Relaxed point defects in GeCdIn3N5 (C2221)

Each is one defect in a periodic cell, named by the atoms that it adds and removes. Nearby atoms may have rearranged, and its site needn't be the most stable one. Unless it was free, the lattice is the bulk crystal's, which may come from another functional.

One N vacancy (Cd8Ge8In24N39, charge +3), relaxed in r2SCAN:
79
Lattice="10.1125 0 0 5.0563 0 9.7189 2.5281 -11.841 0" pbc="T T T"
N 1.285 -4.67 0.039
N 6.324 -4.665 0.063
N 6.411 -9.701 0.2
N 11.516 -9.679 0.19
Ge 7.592 -10.767 1.223
In 5.067 -8.365 1.212
In 10.07 -8.344 1.224
In 2.527 -5.972 1.216
In 7.583 -5.973 1.214
In 5.052 -3.372 1.214
In 10.129 -3.404 1.206
Cd 7.557 -1.059 1.207
Cd 2.647 -1.138 1.304
Ge 12.444 -10.484 1.528
N 8.728 -9.665 2.231
N 3.692 -9.602 2.329
N 3.767 -4.656 2.372
N 8.842 -4.669 2.362
N 9.128 -0.007 2.429
N 6.642 -11.812 2.464
N 6.313 -7.183 2.477
N 11.357 -7.18 2.48
N 11.252 -2.114 2.546
N 6.193 -2.172 2.612
In 7.587 -8.464 3.645
In 5.061 -5.871 3.617
In 7.601 -3.445 3.616
In 12.625 -3.447 3.626
Ge 10.129 -1.07 3.649
Cd 5.097 -10.755 3.694
Cd 10.06 -10.731 3.693
In 10.103 -5.868 3.653
Ge 5.068 -1.086 3.655
In 12.62 -8.364 3.753
N 9.006 -2.186 4.637
N 3.904 -2.171 4.666
N 13.611 -11.818 4.834
N 8.876 -7.198 4.818
N 13.954 -7.137 4.852
N 6.376 -4.694 4.867
N 11.396 -4.656 4.896
N 6.022 -0.024 4.882
N 6.479 -9.652 5.079
N 11.492 -9.667 5.052
In 5.038 -3.472 5.962
Cd 7.623 -1.084 6.024
Cd 12.589 -1.105 6.031
Ge 7.601 -10.768 6.068
Ge 12.655 -10.753 6.06
In 5.071 -8.39 6.097
In 10.102 -8.397 6.095
In 7.596 -5.986 6.069
In 12.629 -5.956 6.092
In 10.111 -3.381 6.068
N 13.783 -9.67 7.103
N 8.73 -9.733 7.174
N 8.837 -4.669 7.229
N 13.89 -4.648 7.247
N 9.173 -0.027 7.247
N 6.601 -11.83 7.291
N 11.353 -7.179 7.346
N 6.319 -7.177 7.352
N 6.219 -2.238 7.39
N 11.254 -2.181 7.483
Ge 4.861 -1.352 8.193
Cd 10.232 -10.714 8.417
Cd 15.14 -10.776 8.516
In 12.64 -8.469 8.498
In 7.6 -8.441 8.511
In 10.106 -5.869 8.505
In 15.172 -5.869 8.495
In 7.593 -3.484 8.496
In 12.601 -3.485 8.499
Ge 10.119 -1.075 8.489
N 14.046 -2.154 9.533
N 8.933 -2.141 9.507
N 13.909 -7.174 9.648
N 8.868 -7.176 9.679
N 11.06 -0.004 9.718

One N vacancy (Cd8Ge8In24N39, charge +1), loosely relaxed in r2SCAN:
79
Lattice="10.1125 0 0 5.0563 0 9.7189 2.5281 -11.841 0" pbc="T T T"
N 8.54 -11.832 0.002
N 1.283 -4.663 0.056
N 6.333 -4.668 0.051
N 11.503 -9.668 0.19
N 6.44 -9.638 0.213
Ge 7.576 -10.767 1.217
Ge 12.648 -10.765 1.206
In 5.073 -8.374 1.248
In 10.119 -8.399 1.215
In 2.524 -5.977 1.212
In 7.59 -5.952 1.202
In 5.055 -3.353 1.211
In 10.109 -3.365 1.208
Cd 2.522 -1.071 1.216
Cd 7.588 -1.067 1.209
N 3.677 -9.661 2.24
N 8.712 -9.658 2.243
N 11.689 -11.837 2.428
N 3.793 -4.682 2.37
N 8.818 -4.669 2.385
N 4.088 0.001 2.431
N 11.358 -7.179 2.484
N 6.196 -2.168 2.614
N 11.248 -2.187 2.618
Cd 10.118 -10.784 3.643
In 12.637 -8.485 3.641
In 5.074 -5.906 3.596
In 10.119 -5.86 3.642
In 7.582 -3.428 3.649
In 12.651 -3.448 3.642
Ge 5.057 -1.076 3.643
Ge 10.115 -1.081 3.648
Cd 5.048 -10.786 3.65
In 7.6 -8.5 3.655
N 3.92 -2.176 4.666
N 8.973 -2.172 4.677
N 8.842 -7.173 4.786
N 13.954 -7.193 4.78
N 8.549 -11.837 4.855
N 6.334 -4.706 4.871
N 11.399 -4.667 4.904
N 11.074 -0.006 4.867
N 6.442 -9.659 5.043
N 11.501 -9.668 5.042
Ge 7.591 -10.763 6.072
Ge 12.639 -10.761 6.075
In 5.061 -8.401 6.094
In 10.105 -8.406 6.061
In 7.574 -5.981 6.086
In 12.655 -5.979 6.052
In 5.051 -3.389 6.052
In 10.116 -3.369 6.072
Cd 7.583 -1.061 6.083
Cd 12.643 -1.074 6.076
N 8.722 -9.662 7.1
N 13.775 -9.665 7.107
N 8.821 -4.664 7.229
N 13.888 -4.675 7.231
N 6.62 -11.835 7.283
N 11.674 -11.828 7.299
N 11.354 -7.173 7.313
N 6.306 -7.181 7.37
N 6.185 -2.189 7.457
N 11.247 -2.177 7.482
Cd 10.111 -10.762 8.515
Cd 15.17 -10.775 8.505
In 7.599 -8.482 8.52
In 12.628 -8.469 8.49
In 10.113 -5.86 8.483
In 15.163 -5.859 8.515
In 7.58 -3.437 8.5
In 12.647 -3.442 8.493
Ge 5.056 -1.082 8.49
Ge 10.109 -1.076 8.506
N 8.969 -2.172 9.53
N 14.029 -2.172 9.524
N 8.895 -7.174 9.684
N 13.902 -7.182 9.683
N 6.021 -0.004 9.708

One N vacancy (Cd8Ge8In24N39, charge -1), relaxed in r2SCAN:
79
Lattice="10.1125 0 0 5.0563 0 9.7189 2.5281 -11.841 0" pbc="T T T"
N 8.544 -11.828 -0.001
N 3.882 -7.206 0.003
N 6.334 -4.64 0.013
N 1.301 -4.667 0.055
N 11.491 -9.67 0.192
N 6.446 -9.641 0.21
Ge 7.583 -10.76 1.218
Ge 12.635 -10.768 1.209
In 10.102 -8.383 1.214
In 2.539 -5.988 1.212
In 7.535 -5.937 1.239
In 5.064 -3.36 1.201
In 10.125 -3.366 1.21
Cd 2.527 -1.068 1.217
Cd 7.586 -1.076 1.205
In 5.135 -8.378 1.353
N 3.667 -9.684 2.241
N 8.709 -9.653 2.249
N 6.623 -11.837 2.433
N 3.798 -4.678 2.367
N 8.841 -4.655 2.371
N 9.147 -0.002 2.431
N 11.366 -7.184 2.483
N 6.197 -2.167 2.615
N 11.259 -2.168 2.626
Cd 10.105 -10.769 3.641
In 7.473 -8.498 3.607
In 12.651 -8.482 3.641
In 5.122 -5.915 3.559
In 10.103 -5.872 3.632
In 12.648 -3.458 3.638
In 7.593 -3.438 3.634
Ge 5.06 -1.077 3.645
Cd 5.046 -10.786 3.658
Ge 10.111 -1.079 3.652
N 8.808 -7.207 4.743
N 3.92 -2.178 4.663
N 8.973 -2.172 4.68
N 13.966 -7.175 4.775
N 13.593 -11.839 4.871
N 6.348 -4.702 4.871
N 11.393 -4.675 4.901
N 6.021 0.001 4.863
N 11.498 -9.665 5.037
N 6.427 -9.692 5.076
In 10.082 -8.404 6.037
In 12.655 -5.981 6.049
In 5.062 -3.395 6.046
Ge 7.59 -10.77 6.089
Ge 12.632 -10.752 6.078
In 5.065 -8.393 6.092
In 7.579 -5.996 6.075
In 10.118 -3.378 6.074
Cd 7.587 -1.067 6.082
Cd 12.645 -1.074 6.068
N 8.726 -9.666 7.109
N 13.764 -9.65 7.105
N 8.826 -4.68 7.225
N 13.893 -4.672 7.222
N 11.666 -11.818 7.302
N 11.34 -7.18 7.293
N 4.091 -0.005 7.293
N 6.32 -7.186 7.381
N 6.193 -2.191 7.459
N 11.244 -2.159 7.468
Cd 15.165 -10.761 8.493
Cd 10.111 -10.747 8.528
In 7.617 -8.478 8.544
In 12.622 -8.446 8.498
In 10.12 -5.872 8.496
In 15.164 -5.857 8.518
In 7.591 -3.447 8.495
In 12.649 -3.434 8.478
Ge 5.06 -1.09 8.495
Ge 10.109 -1.068 8.501
N 8.969 -2.163 9.524
N 14.035 -2.176 9.524
N 13.889 -7.151 9.689
N 6.018 -0.003 9.712

One N vacancy (Cd8Ge8In24N39, charge +2, atomic moments summing to 0.6 μB), relaxed in r2SCAN:
79
Lattice="10.1125 0 0 5.0563 0 9.7189 2.5281 -11.841 0" pbc="T T T"
N 1.283 -4.672 0.04
N 6.01 -0.004 0
N 6.331 -4.646 0.062
N 6.402 -9.71 0.19
N 11.529 -9.68 0.187
Ge 7.58 -10.773 1.22
In 5.072 -8.372 1.216
In 10.093 -8.378 1.221
In 2.528 -5.975 1.216
In 7.588 -5.97 1.207
In 10.129 -3.395 1.211
In 5.038 -3.35 1.211
Cd 7.576 -1.055 1.211
Cd 2.513 -1.006 1.188
Ge 12.569 -10.599 1.4
N 8.72 -9.671 2.23
N 3.696 -9.604 2.32
N 6.613 -11.835 2.438
N 11.675 -11.832 2.433
N 3.77 -4.655 2.371
N 8.843 -4.669 2.369
N 6.319 -7.175 2.479
N 11.356 -7.182 2.477
N 6.193 -2.167 2.609
N 11.261 -2.112 2.551
In 7.591 -8.466 3.646
In 5.057 -5.867 3.624
In 7.592 -3.443 3.62
In 12.629 -3.429 3.614
Ge 5.054 -1.082 3.641
Ge 10.128 -1.07 3.647
Cd 5.088 -10.762 3.689
Cd 10.08 -10.74 3.671
In 12.619 -8.403 3.72
In 10.108 -5.872 3.654
N 8.999 -2.184 4.641
N 3.906 -2.17 4.668
N 8.881 -7.201 4.825
N 13.942 -7.151 4.836
N 13.607 -11.828 4.852
N 6.365 -4.684 4.88
N 11.401 -4.651 4.892
N 6.016 -0.013 4.864
N 6.472 -9.652 5.075
N 11.493 -9.672 5.052
In 5.037 -3.44 5.996
Cd 7.613 -1.076 6.028
Ge 7.6 -10.765 6.069
Ge 12.642 -10.76 6.074
In 5.061 -8.393 6.093
In 10.108 -8.414 6.108
In 7.595 -5.983 6.07
In 12.629 -5.962 6.083
In 10.114 -3.376 6.067
Cd 12.61 -1.097 6.052
N 13.782 -9.676 7.106
N 8.738 -9.733 7.168
N 8.841 -4.668 7.231
N 13.886 -4.654 7.246
N 6.314 -7.178 7.348
N 11.357 -7.179 7.348
N 4.088 -0.001 7.287
N 9.145 -0.008 7.274
N 6.221 -2.235 7.399
N 11.247 -2.174 7.484
Ge 4.976 -1.243 8.31
Cd 10.104 -10.836 8.528
Cd 15.157 -10.779 8.514
In 12.627 -8.489 8.501
In 7.602 -8.448 8.507
In 10.116 -5.862 8.508
In 15.166 -5.875 8.5
In 7.596 -3.474 8.498
In 12.622 -3.457 8.499
Ge 10.108 -1.069 8.494
N 14.057 -2.154 9.531
N 8.924 -2.13 9.523
N 8.874 -7.174 9.676
N 13.913 -7.193 9.655

One Cd vacancy (Cd7Ge8In24N40, charge -2), relaxed in r2SCAN:
79
Lattice="10.1125 0 0 5.0563 0 9.7189 2.5281 -11.841 0" pbc="T T T"
N 1.283 -4.647 0.047
N 0.905 -0.046 0.009
N 6.319 -4.643 0.068
N 6.458 -9.677 0.193
N 11.5 -9.66 0.201
Ge 7.578 -10.811 1.219
Ge 12.647 -10.814 1.206
In 5.056 -8.419 1.213
In 10.11 -8.394 1.213
In 2.529 -5.958 1.21
In 7.583 -5.954 1.21
In 5.002 -3.275 1.204
In 10.158 -3.29 1.218
Cd 7.584 -1.073 1.212
N 3.655 -9.681 2.231
N 8.721 -9.658 2.229
N 11.645 -11.831 2.45
N 8.846 -4.654 2.363
N 3.768 -4.639 2.369
N 4.149 -0.043 2.417
N 6.296 -7.171 2.473
N 11.363 -7.168 2.479
N 6.219 -2.187 2.627
N 11.201 -2.151 2.651
Cd 5.056 -10.93 3.497
Cd 10.097 -10.755 3.648
In 7.572 -8.489 3.634
In 12.645 -8.488 3.627
In 10.117 -5.853 3.642
In 5.044 -5.846 3.625
In 7.598 -3.448 3.647
In 12.627 -3.357 3.587
Ge 5.08 -1.063 3.632
Ge 10.088 -1.088 3.652
N 3.947 -2.176 4.662
N 8.937 -2.164 4.714
N 13.585 -11.821 4.848
N 8.866 -7.185 4.807
N 13.925 -7.179 4.791
N 6.337 -4.678 4.907
N 11.412 -4.652 4.896
N 6.04 0 4.882
N 6.428 -9.702 5.013
N 11.5 -9.646 5.049
In 5.066 -8.416 6.044
Cd 12.646 -1.055 6.026
Ge 7.584 -10.762 6.072
Ge 12.639 -10.751 6.071
In 10.1 -8.414 6.102
In 7.586 -5.976 6.084
In 12.638 -5.978 6.058
In 5.055 -3.369 6.069
In 10.11 -3.371 6.071
Cd 7.577 -1.055 6.118
N 8.742 -9.708 7.133
N 13.775 -9.646 7.096
N 13.887 -4.678 7.232
N 8.808 -4.65 7.247
N 6.596 -11.837 7.264
N 11.695 -11.823 7.294
N 6.303 -7.196 7.341
N 11.349 -7.164 7.348
N 11.287 -2.167 7.427
N 6.16 -2.176 7.478
Cd 15.179 -10.753 8.499
In 7.596 -8.501 8.513
In 12.63 -8.477 8.511
In 15.181 -5.858 8.504
In 10.099 -5.84 8.516
In 12.628 -3.449 8.495
Ge 5.03 -1.064 8.51
Ge 10.137 -1.09 8.488
In 7.591 -3.355 8.556
Cd 10.117 -10.936 8.653
N 14.004 -2.188 9.517
N 9.015 -2.144 9.485
N 13.633 -11.834 9.695
N 8.867 -7.179 9.67
N 13.919 -7.167 9.661

One Cd vacancy (Cd7Ge8In24N40, charge -1, atomic moments summing to 0.7 μB), loosely relaxed in r2SCAN:
79
Lattice="10.1125 0 0 5.0563 0 9.7189 2.5281 -11.841 0" pbc="T T T"
N 0.913 -0.037 0.002
N 6.326 -4.656 0.056
N 1.279 -4.65 0.052
N 6.455 -9.667 0.185
N 11.503 -9.66 0.203
Ge 7.59 -10.776 1.2
Ge 12.65 -10.809 1.208
In 5.053 -8.412 1.214
In 10.111 -8.395 1.214
In 2.526 -5.968 1.209
In 7.588 -5.963 1.213
In 5.039 -3.334 1.228
In 10.149 -3.296 1.221
Cd 7.592 -1.073 1.215
N 3.66 -9.682 2.234
N 8.713 -9.656 2.243
N 11.65 -11.831 2.448
N 3.765 -4.651 2.373
N 8.843 -4.657 2.364
N 4.157 -0.029 2.415
N 6.293 -7.169 2.473
N 11.358 -7.171 2.482
N 6.22 -2.192 2.621
N 11.202 -2.156 2.649
Cd 5.04 -10.928 3.505
Cd 10.102 -10.755 3.648
In 7.569 -8.47 3.642
In 12.645 -8.484 3.628
In 5.047 -5.853 3.636
In 10.116 -5.852 3.645
In 12.623 -3.371 3.587
Ge 5.086 -1.093 3.639
Ge 10.088 -1.089 3.649
In 7.603 -3.455 3.65
N 3.936 -2.18 4.662
N 8.936 -2.161 4.711
N 8.861 -7.173 4.816
N 13.921 -7.179 4.795
N 13.586 -11.832 4.856
N 6.338 -4.672 4.912
N 11.406 -4.648 4.903
N 6.029 -0.004 4.862
N 6.419 -9.712 4.995
N 11.499 -9.649 5.046
In 5.062 -8.416 6.04
Cd 12.639 -1.059 6.032
Ge 7.575 -10.768 6.062
Ge 12.639 -10.745 6.07
In 10.098 -8.412 6.094
In 7.584 -5.967 6.094
In 12.637 -5.975 6.059
In 5.056 -3.37 6.073
In 10.105 -3.369 6.068
Cd 7.576 -1.051 6.108
N 8.729 -9.706 7.115
N 13.777 -9.65 7.097
N 13.887 -4.675 7.233
N 11.686 -11.816 7.295
N 6.301 -7.197 7.335
N 11.346 -7.165 7.34
N 8.807 -4.629 7.268
N 4.066 -0.005 7.261
N 6.169 -2.166 7.477
N 11.265 -2.17 7.452
Cd 15.19 -10.741 8.494
In 7.593 -8.5 8.506
In 12.631 -8.467 8.501
In 10.099 -5.852 8.511
In 15.178 -5.863 8.503
In 12.636 -3.452 8.498
Ge 5.03 -1.065 8.51
Ge 10.154 -1.044 8.483
Cd 10.105 -10.905 8.636
In 7.567 -3.363 8.561
N 9.068 -2.176 9.485
N 14.005 -2.185 9.519
N 13.641 -11.82 9.704
N 8.863 -7.182 9.666
N 13.921 -7.171 9.662

One Ge vacancy (Cd8Ge7In24N40, charge -4), loosely relaxed in r2SCAN:
79
Lattice="10.1125 0 0 5.0563 0 9.7189 2.5281 -11.841 0" pbc="T T T"
N 6.022 -0.014 0.003
N 11.353 -9.57 0.054
N 1.287 -4.656 0.064
N 6.321 -4.639 0.061
N 6.471 -9.658 0.179
Ge 7.589 -10.765 1.217
In 10.109 -8.4 1.172
In 2.521 -6.01 1.208
In 7.587 -5.932 1.222
In 5.04 -3.329 1.22
In 10.125 -3.309 1.21
Cd 7.723 -0.944 1.169
In 5.042 -8.443 1.26
Cd 2.391 -0.923 1.258
N 8.703 -9.649 2.251
N 3.789 -9.614 2.373
N 3.767 -4.673 2.362
N 8.844 -4.622 2.371
N 4.094 -0.007 2.43
N 11.338 -7.163 2.496
N 6.341 -7.141 2.468
N 6.202 -2.159 2.594
N 9.052 -0.11 2.596
N 11.239 -2.195 2.672
Cd 10.131 -10.776 3.632
In 7.572 -8.467 3.642
In 12.661 -8.528 3.589
In 5.044 -5.898 3.622
In 10.107 -5.848 3.633
In 12.633 -3.457 3.634
In 7.593 -3.398 3.634
Ge 5.064 -1.077 3.632
Cd 5.044 -10.751 3.681
Ge 10.055 -1.101 3.694
N 3.916 -2.192 4.644
N 8.872 -7.163 4.802
N 13.913 -7.156 4.828
N 6.347 -4.685 4.849
N 8.987 -2.271 4.775
N 11.405 -4.683 4.927
N 6.013 -0.002 4.863
N 11.071 -0.044 4.905
N 6.468 -9.653 5.075
N 11.5 -9.641 5.064
In 5.038 -3.43 6.015
Ge 7.591 -10.766 6.086
Ge 12.635 -10.763 6.064
In 5.057 -8.387 6.08
In 10.108 -8.394 6.076
In 7.587 -5.959 6.062
In 12.636 -6.003 6.084
In 10.129 -3.417 6.128
Cd 7.585 -1.083 6.077
Cd 12.644 -1.089 6.071
N 13.763 -9.66 7.08
N 8.722 -9.646 7.089
N 13.865 -4.674 7.23
N 4.101 -0.048 7.243
N 6.311 -7.131 7.311
N 8.829 -4.693 7.276
N 9.158 -0.001 7.286
N 11.347 -7.177 7.359
N 6.188 -2.29 7.365
N 11.252 -2.185 7.498
Ge 5.129 -1.11 8.448
Cd 10.094 -10.782 8.517
Cd 15.191 -10.761 8.481
In 7.554 -8.52 8.547
In 12.659 -8.472 8.512
In 10.108 -5.883 8.543
In 15.177 -5.858 8.503
In 7.579 -3.417 8.512
In 12.648 -3.442 8.516
Ge 10.104 -1.077 8.517
N 8.959 -2.16 9.545
N 14.058 -2.2 9.475
N 6.105 -0.107 9.553
N 8.876 -7.19 9.674
N 13.878 -7.109 9.659

One Ge vacancy (Cd8Ge7In24N40, charge -3, atomic moments summing to 0.7 μB), loosely relaxed in r2SCAN:
79
Lattice="10.1125 0 0 5.0563 0 9.7189 2.5281 -11.841 0" pbc="T T T"
N 6 -0.016 0.007
N 1.281 -4.658 0.067
N 6.311 -4.63 0.068
N 6.474 -9.64 0.19
Ge 7.59 -10.753 1.224
In 10.132 -8.413 1.168
In 2.516 -6.013 1.215
In 7.59 -5.924 1.224
In 5.023 -3.34 1.229
In 10.125 -3.32 1.219
Cd 7.661 -0.973 1.181
In 5.057 -8.405 1.264
Cd 2.46 -0.985 1.35
N 8.715 -9.646 2.248
N 3.818 -9.582 2.38
N 3.762 -4.685 2.373
N 8.843 -4.616 2.376
N 6.634 -11.823 2.454
N 11.334 -7.171 2.494
N 6.356 -7.128 2.48
N 6.175 -2.166 2.606
N 9.049 -0.15 2.556
N 11.244 -2.207 2.678
Cd 10.149 -10.782 3.603
In 7.574 -8.47 3.647
In 12.661 -8.522 3.59
In 5.046 -5.903 3.636
In 10.11 -5.849 3.633
In 7.589 -3.393 3.632
Cd 5.031 -10.747 3.69
In 12.639 -3.472 3.653
Ge 5.064 -1.073 3.652
Ge 10.045 -1.108 3.685
N 3.906 -2.179 4.665
N 8.872 -7.161 4.8
N 13.911 -7.163 4.835
N 8.989 -2.27 4.775
N 8.549 -11.836 4.87
N 6.346 -4.667 4.852
N 11.403 -4.689 4.936
N 11.054 -0.04 4.897
N 11.487 -9.645 5.045
N 6.473 -9.655 5.087
In 7.589 -5.948 6.048
In 5.033 -3.436 6.014
Ge 7.602 -10.757 6.088
Ge 12.62 -10.757 6.056
In 5.059 -8.389 6.089
In 10.113 -8.384 6.064
In 12.642 -6.004 6.09
In 10.129 -3.419 6.128
Cd 7.59 -1.077 6.062
Cd 12.62 -1.078 6.069
N 13.753 -9.667 7.071
N 8.727 -9.637 7.103
N 13.863 -4.661 7.242
N 11.663 -11.831 7.288
N 6.312 -7.11 7.292
N 8.831 -4.691 7.276
N 4.098 -0.036 7.254
N 11.353 -7.184 7.361
N 6.193 -2.278 7.382
N 11.235 -2.173 7.506
Ge 5.052 -1.174 8.391
Cd 15.159 -10.782 8.485
Cd 10.137 -10.677 8.495
In 7.552 -8.47 8.529
In 12.681 -8.461 8.513
In 10.117 -5.881 8.536
In 15.177 -5.864 8.502
In 7.582 -3.445 8.514
In 12.625 -3.445 8.514
Ge 10.08 -1.072 8.516
N 6.283 -0.284 9.441
N 14.043 -2.196 9.486
N 8.929 -2.149 9.554
N 16.392 -9.55 9.698
N 8.88 -7.177 9.674
N 13.886 -7.107 9.673

One In vacancy (Cd8Ge8In23N40, charge -3), loosely relaxed in r2SCAN:
79
Lattice="10.1125 0 0 5.0563 0 9.7189 2.5281 -11.841 0" pbc="T T T"
N 1.265 -4.665 0.035
N 6.4 -4.74 0.015
N 0.97 -0.026 0.011
N 6.439 -9.658 0.185
N 11.51 -9.682 0.19
Ge 7.578 -10.766 1.211
Ge 12.646 -10.791 1.215
In 5.054 -8.381 1.212
In 10.114 -8.417 1.214
In 7.586 -5.97 1.192
In 2.535 -5.949 1.227
In 10.11 -3.362 1.213
Cd 2.62 -1.154 1.226
Cd 7.489 -1.147 1.199
N 3.664 -9.666 2.234
N 8.724 -9.677 2.242
N 3.718 -4.727 2.409
N 8.844 -4.672 2.386
N 9.148 -0.025 2.414
N 6.63 -11.806 2.457
N 6.316 -7.194 2.489
N 11.33 -7.192 2.473
N 11.262 -2.178 2.62
N 6.266 -2.079 2.714
Cd 5.063 -10.766 3.638
Cd 10.11 -10.819 3.631
In 7.589 -8.479 3.641
In 12.645 -8.448 3.627
In 10.12 -5.856 3.649
In 5.046 -5.818 3.579
In 12.697 -3.46 3.605
In 7.548 -3.426 3.606
Ge 5.093 -1.077 3.648
Ge 10.117 -1.091 3.639
N 8.995 -2.186 4.68
N 3.911 -2.143 4.681
N 13.611 -11.825 4.84
N 8.868 -7.187 4.806
N 13.934 -7.178 4.802
N 8.542 -11.797 4.903
N 6.344 -4.681 4.905
N 11.393 -4.658 4.918
N 11.498 -9.652 5.01
N 6.444 -9.65 5.062
Ge 12.644 -10.739 6.043
Ge 7.579 -10.744 6.1
In 5.056 -8.374 6.07
In 10.112 -8.405 6.075
In 7.588 -5.97 6.069
In 12.638 -5.973 6.069
In 5.049 -3.374 6.05
In 10.119 -3.372 6.088
Cd 7.583 -1.082 6.071
Cd 12.64 -1.073 6.074
N 8.723 -9.656 7.128
N 13.783 -9.653 7.085
N 11.677 -11.794 7.238
N 8.827 -4.68 7.233
N 13.884 -4.659 7.219
N 6.614 -11.825 7.307
N 6.305 -7.172 7.345
N 11.345 -7.188 7.328
N 6.169 -2.188 7.461
N 11.254 -2.146 7.463
Cd 10.118 -10.814 8.517
Cd 15.156 -10.771 8.507
In 7.581 -8.463 8.518
In 12.633 -8.467 8.495
In 15.154 -5.851 8.497
In 12.585 -3.462 8.539
In 7.62 -3.426 8.531
Ge 5.053 -1.091 8.507
Ge 10.07 -1.077 8.493
In 10.127 -5.821 8.554
N 8.896 -2.078 9.426
N 14.014 -2.174 9.526
N 13.583 -11.807 9.687
N 8.857 -7.183 9.66
N 13.953 -7.214 9.653

One In vacancy (Cd8Ge8In23N40, charge -2, atomic moments summing to 0.7 μB), relaxed in r2SCAN:
79
Lattice="10.1125 0 0 5.0563 0 9.7189 2.5281 -11.841 0" pbc="T T T"
N 1.262 -4.657 0.037
N 0.979 -0.026 0.02
N 6.438 -9.656 0.188
N 11.505 -9.684 0.194
Ge 7.574 -10.767 1.212
Ge 12.648 -10.788 1.22
In 5.052 -8.387 1.214
In 10.112 -8.422 1.22
In 2.522 -5.948 1.227
In 10.113 -3.356 1.22
Cd 2.626 -1.163 1.23
Cd 7.494 -1.128 1.208
In 7.618 -6.005 1.26
N 3.662 -9.659 2.238
N 8.718 -9.676 2.245
N 3.718 -4.743 2.411
N 8.831 -4.656 2.394
N 9.151 -0.021 2.419
N 6.628 -11.814 2.452
N 6.308 -7.188 2.495
N 11.322 -7.186 2.474
N 11.261 -2.177 2.622
N 6.28 -2.079 2.71
Cd 5.064 -10.766 3.634
Cd 10.108 -10.822 3.634
In 12.641 -8.443 3.628
In 5.039 -5.819 3.599
In 12.703 -3.455 3.593
In 7.549 -3.413 3.634
Ge 5.094 -1.083 3.639
Ge 10.118 -1.086 3.645
In 7.586 -8.489 3.652
In 10.126 -5.848 3.659
N 9 -2.182 4.691
N 3.911 -2.149 4.675
N 13.611 -11.818 4.842
N 8.865 -7.18 4.806
N 13.933 -7.178 4.812
N 8.534 -11.803 4.898
N 6.338 -4.678 4.911
N 11.402 -4.647 4.919
N 11.5 -9.65 5.012
N 6.439 -9.652 5.066
Ge 12.643 -10.736 6.047
In 5.051 -3.364 6.048
Ge 7.579 -10.746 6.098
In 5.052 -8.381 6.077
In 10.107 -8.414 6.066
In 7.573 -5.979 6.065
In 12.639 -5.973 6.061
In 10.122 -3.367 6.085
Cd 7.582 -1.071 6.074
Cd 12.643 -1.057 6.059
N 8.722 -9.657 7.13
N 13.778 -9.652 7.097
N 11.684 -11.796 7.244
N 8.816 -4.673 7.226
N 13.877 -4.656 7.228
N 6.612 -11.824 7.309
N 11.344 -7.184 7.329
N 6.298 -7.172 7.355
N 6.165 -2.185 7.462
N 11.253 -2.141 7.464
Cd 10.12 -10.813 8.519
Cd 15.155 -10.775 8.512
In 7.572 -8.475 8.52
In 12.629 -8.47 8.499
In 10.06 -5.875 8.493
In 15.154 -5.851 8.503
In 7.606 -3.423 8.524
In 12.64 -3.389 8.486
Ge 5.062 -1.077 8.507
Ge 10.071 -1.071 8.495
N 8.892 -2.083 9.417
N 14.024 -2.159 9.539
N 11.565 -4.855 9.582
N 13.582 -11.813 9.693
N 8.847 -7.183 9.67
N 13.933 -7.197 9.664

One interstitial N atom (Cd8Ge8In24N41, charge +1, atomic moments summing to 1.4 μB), loosely relaxed in r2SCAN:
81
Lattice="10.1125 0 0 5.0563 0 9.7189 2.5281 -11.841 0" pbc="T T T"
N 1.284 -4.658 0.041
N 6.006 -0.004 0.001
N 6.325 -4.682 0.053
N 6.449 -9.656 0.191
N 11.498 -9.659 0.224
N 3.747 -11.559 0.576
Ge 7.59 -10.752 1.216
In 5.039 -8.408 1.222
In 10.086 -8.359 1.23
In 2.513 -5.977 1.21
In 7.575 -5.985 1.211
In 5.065 -3.393 1.219
In 10.109 -3.379 1.19
Cd 7.594 -1.042 1.205
Cd 2.71 -1.229 1.401
Ge 12.54 -10.532 1.489
N 8.729 -9.662 2.242
N 8.814 -4.651 2.346
N 3.63 -9.493 2.425
N 3.762 -4.674 2.372
N 6.657 -11.789 2.482
N 11.638 -11.817 2.48
N 6.303 -7.199 2.462
N 11.327 -7.14 2.492
N 6.196 -2.161 2.604
N 11.224 -2.187 2.605
In 7.576 -8.472 3.641
In 5.046 -5.905 3.608
In 10.071 -5.835 3.64
In 12.61 -3.483 3.641
In 7.583 -3.441 3.623
Cd 5.055 -10.732 3.657
Cd 10.073 -10.74 3.702
Ge 5.073 -1.078 3.66
Ge 10.106 -1.083 3.65
In 12.584 -8.335 3.772
N 3.896 -2.188 4.631
N 8.978 -2.189 4.658
N 13.607 -11.832 4.83
N 8.854 -7.174 4.795
N 6.359 -4.724 4.834
N 13.934 -7.12 4.881
N 11.372 -4.673 4.919
N 6.019 -0.012 4.891
N 6.449 -9.65 5.06
N 11.483 -9.655 5.086
In 5.006 -3.508 5.938
Cd 12.599 -1.108 6.021
Ge 7.573 -10.76 6.068
Ge 12.662 -10.762 6.057
In 5.059 -8.391 6.095
In 10.078 -8.367 6.078
In 7.576 -5.984 6.068
In 12.604 -5.964 6.115
In 10.094 -3.377 6.079
Cd 7.584 -1.106 6.065
N 8.69 -9.659 7.114
N 13.79 -9.682 7.113
N 8.822 -4.679 7.233
N 13.861 -4.668 7.247
N 4.049 -0.026 7.238
N 9.188 -0.049 7.235
N 6.158 -2.351 7.293
N 6.302 -7.172 7.355
N 11.334 -7.187 7.361
N 11.248 -2.185 7.475
Ge 4.953 -1.312 8.228
Cd 10.291 -10.613 8.311
Cd 15.18 -10.799 8.521
In 7.573 -8.459 8.521
In 12.66 -8.455 8.503
In 10.086 -5.873 8.517
In 15.167 -5.851 8.496
In 7.571 -3.45 8.478
In 12.607 -3.467 8.505
Ge 10.117 -1.09 8.501
N 6.264 -0.284 9.14
N 8.972 -2.194 9.517
N 14.026 -2.174 9.5
N 8.853 -7.188 9.682
N 13.925 -7.162 9.659
